Relaxed surfaces of Sr2GeAl7 (P4/mmm)

Miller indices refer to the conventional cell with roughly a = 4.5 Å, c = 22.3 Å. A slab's termination, or an adsorbate's site, needn't be the most stable one. Unless it was free, the lattice is the bulk crystal's, which may come from another functional.

A (001) slab (28 Al, 4 Ge and 8 Sr atoms), relaxed in r2SCAN:
40
Lattice="6.2418 0 0 0 6.2418 0 0 0 37.9991" pbc="T T F"
Sr 0 0 8.097
Ge 3.121 0 9.018
Ge 0 3.121 9.018
Al 1.627 1.627 10.537
Al 4.615 1.627 10.537
Al 1.627 4.615 10.537
Al 4.615 4.615 10.537
Al 0 0 11.965
Al 3.121 3.121 12.129
Sr 3.121 0 13.327
Sr 0 3.121 13.327
Al 0 0 14.617
Al 3.121 3.121 14.715
Al 1.541 1.541 16.181
Al 4.701 1.541 16.181
Al 1.541 4.701 16.181
Al 4.701 4.701 16.181
Al 3.121 0 17.697
Al 0 3.121 17.697
Sr 0 0 19.014
Sr 3.121 3.121 18.985
Al 3.121 0 20.303
Al 0 3.121 20.303
Al 1.58 1.58 21.819
Al 4.662 1.58 21.819
Al 1.58 4.662 21.819
Al 4.662 4.662 21.819
Al 0 0 23.284
Al 3.121 3.121 23.382
Sr 3.121 0 24.672
Sr 0 3.121 24.672
Al 0 0 25.87
Al 3.121 3.121 26.035
Al 1.494 1.494 27.462
Al 4.748 1.494 27.462
Al 1.494 4.748 27.462
Al 4.748 4.748 27.462
Ge 3.121 0 28.981
Ge 0 3.121 28.981
Sr 3.121 3.121 29.902

A (001) slab (14 Al, 2 Ge and 4 Sr atoms), relaxed in r2SCAN with the first 12 atoms held:
20
Lattice="4.4136 0 0 0 4.4136 0 0 0 36.5726" pbc="T T F"
Al 0 0 12.06
Sr 2.207 2.207 13.379
Al 0 0 14.679
Al 2.207 0 16.186
Al 0 2.207 16.186
Al 2.207 2.207 17.69
Sr 0 0 19
Al 2.207 2.207 20.309
Al 2.207 0 21.814
Al 0 2.207 21.814
Al 0 0 23.321
Sr 2.207 2.207 24.62
Sr 0 0 8.139
Ge 2.207 2.207 9.028
Al 2.207 0 10.609
Al 0 2.207 10.609
Al 0 0 25.894
Al 2.207 0 27.46
Al 0 2.207 27.46
Ge 2.207 2.207 28.878
